Relaxed structures: Cmcm SnSe(010) on F-43m InP(110)

4 cells of SnSe(010) on 3 of InP(110), with [101] along [001]; the film is strained by +4.1% and −1.9% in the plane and −0.3% along its normal. The learned potential PET-MAD placed the film on the substrate, for up to three pairs of terminations. DFT then relaxed up to 6 Å on each side of the interface, with the rest of the substrate held and the rest of the film rigid, and the same atoms of each slab alone.

The interface (33 In, 33 P, 32 Se and 32 Sn atoms), relaxed in r2SCAN+rVV10:
130
Lattice="0 5.886 0 -12.4861 0 0 0 0 57.6" pbc="T T F"
P -10.407 4.235 6.576
P -6.245 4.235 6.576
P -2.083 4.235 6.576
In -8.327 5.468 7.237
In -4.165 5.468 7.237
In -0.003 5.468 7.237
In -10.403 2.93 8.796
In -6.24 2.93 8.796
In -2.079 2.93 8.796
P -12.484 1.466 8.896
P -8.322 1.466 8.896
P -4.16 1.466 8.896
P -10.404 4.383 10.93
P -6.242 4.383 10.93
P -2.08 4.383 10.93
In -12.484 5.865 10.99
In -8.322 5.865 10.99
In -4.16 5.865 10.99
P -8.324 1.472 13.036
P -4.162 1.472 13.036
P 0 1.472 13.036
In -10.405 2.943 13.036
In -6.243 2.943 13.036
In -2.081 2.943 13.036
In -8.324 0 15.117
In -4.162 0 15.117
In 0 0 15.117
P -10.405 4.415 15.117
P -6.243 4.415 15.117
P -2.081 4.415 15.117
P -8.324 1.472 17.198
P -4.162 1.472 17.198
P 0 1.472 17.198
In -10.405 2.943 17.198
In -6.243 2.943 17.198
In -2.081 2.943 17.198
In -8.324 0 19.279
In -4.162 0 19.279
In 0 0 19.279
P -10.405 4.415 19.279
P -6.243 4.415 19.279
P -2.081 4.415 19.279
P -8.324 1.472 21.36
P -4.162 1.472 21.36
P 0 1.472 21.36
In -10.405 2.943 21.36
In -6.243 2.943 21.36
In -2.081 2.943 21.36
In -0.03 0.004 23.447
P -10.429 4.42 23.423
P -6.229 4.417 23.427
In -8.331 5.855 23.404
In -4.141 0.003 23.454
P -2.088 4.375 23.486
P -8.341 1.498 25.438
P -12.482 1.487 25.541
In -6.248 2.933 25.498
In -10.41 2.977 25.523
P -4.178 1.45 25.579
In -2.095 2.942 25.636
In -8.36 5.668 27.255
In -12.374 5.646 27.399
In -4.289 5.632 27.486
P -10.342 4.197 27.729
P -6.362 4.184 27.681
P -2.078 4.377 27.758
Se -8.09 0.663 30.17
Sn -5.312 0.933 30.229
Sn -11.934 1.01 30.228
Sn -8.162 3.641 30.153
Sn -2.2 3.744 30.553
Se -2.095 0.723 30.681
Se -11.85 3.634 30.712
Se -5.38 3.576 30.812
Se -11.335 0.624 32.809
Se -5.163 0.597 32.892
Sn -8.545 0.835 33.036
Se -8.653 3.583 32.983
Sn -2.371 0.852 33.413
Sn -11.413 3.717 33.383
Se -2.399 3.6 33.462
Sn -5.163 3.711 33.516
Sn -10.13 2.025 36.331
Sn -3.887 2.025 36.331
Sn -7.008 4.968 36.331
Sn -0.765 4.968 36.331
Se -7.01 2.026 36.562
Se -0.766 2.026 36.562
Se -10.131 4.97 36.562
Se -3.888 4.97 36.562
Se -10.129 2.026 39.029
Se -3.886 2.026 39.029
Se -7.008 4.968 39.029
Se -0.764 4.968 39.029
Sn -7.009 2.023 39.261
Sn -0.766 2.023 39.261
Sn -10.131 4.966 39.261
Sn -3.888 4.966 39.261
Sn -11.691 0.554 42.184
Sn -5.447 0.554 42.184
Sn -8.569 3.497 42.184
Sn -2.326 3.497 42.184
Se -8.57 0.555 42.415
Se -2.327 0.555 42.415
Se -11.692 3.498 42.415
Se -5.449 3.498 42.415
Se -11.69 0.554 44.882
Se -5.447 0.554 44.882
Se -8.568 3.497 44.882
Se -2.325 3.497 44.882
Sn -8.57 0.552 45.114
Sn -2.327 0.552 45.114
Sn -11.692 3.495 45.114
Sn -5.449 3.495 45.114
Sn -10.407 1.746 48.069
Sn -4.164 1.746 48.069
Sn -7.285 4.689 48.069
Sn -1.042 4.689 48.069
Se -6.961 1.816 48.337
Se -0.718 1.816 48.337
Se -10.082 4.759 48.337
Se -3.839 4.759 48.337
Se -10.075 1.829 50.762
Se -3.832 1.829 50.762
Se -6.953 4.771 50.762
Se -0.71 4.771 50.762
Sn -7.269 1.778 51.035
Sn -1.026 1.778 51.035
Sn -10.391 4.721 51.035
Sn -4.147 4.721 51.035

The strained slab of Cmcm SnSe(010) alone (32 Se and 32 Sn atoms), relaxed in r2SCAN+rVV10:
64
Lattice="0 5.886 0 -12.4861 0 0 0 0 34.56" pbc="T T F"
Sn -11.618 0.289 6.989
Sn -5.375 0.288 6.987
Sn -8.73 3.236 6.996
Sn -2.488 3.235 6.996
Se -8.827 0.416 7.258
Se -2.585 0.414 7.26
Se -11.518 3.363 7.272
Se -5.276 3.363 7.271
Se -11.931 0.42 9.67
Se -5.689 0.418 9.668
Se -8.416 3.358 9.678
Se -2.172 3.357 9.679
Sn -8.499 0.282 9.948
Sn -2.255 0.281 9.949
Sn -11.86 3.217 9.962
Sn -5.618 3.214 9.961
Sn -10.122 1.944 12.901
Sn -3.879 1.944 12.901
Sn -7 4.888 12.901
Sn -0.757 4.888 12.901
Se -7.002 1.946 13.133
Se -0.758 1.946 13.133
Se -10.123 4.889 13.133
Se -3.88 4.889 13.133
Se -10.121 1.945 15.599
Se -3.878 1.945 15.599
Se -7 4.888 15.599
Se -0.757 4.888 15.599
Sn -7.001 1.943 15.831
Sn -0.758 1.943 15.831
Sn -10.123 4.886 15.831
Sn -3.88 4.886 15.831
Sn -11.683 0.473 18.754
Sn -5.439 0.473 18.754
Sn -8.561 3.416 18.754
Sn -2.318 3.416 18.754
Se -8.562 0.474 18.986
Se -2.319 0.474 18.986
Se -11.684 3.417 18.986
Se -5.441 3.417 18.986
Se -11.682 0.473 21.452
Se -5.439 0.473 21.452
Se -8.56 3.416 21.452
Se -2.317 3.416 21.452
Sn -8.562 0.471 21.684
Sn -2.319 0.471 21.684
Sn -11.684 3.414 21.684
Sn -5.441 3.414 21.684
Sn -10.399 1.665 24.639
Sn -4.156 1.665 24.639
Sn -7.277 4.608 24.639
Sn -1.034 4.608 24.639
Se -6.953 1.736 24.907
Se -0.71 1.736 24.907
Se -10.075 4.678 24.907
Se -3.831 4.678 24.907
Se -10.067 1.748 27.332
Se -3.824 1.748 27.332
Se -6.945 4.691 27.332
Se -0.702 4.691 27.332
Sn -7.261 1.697 27.605
Sn -1.018 1.697 27.605
Sn -10.383 4.64 27.605
Sn -4.14 4.64 27.605
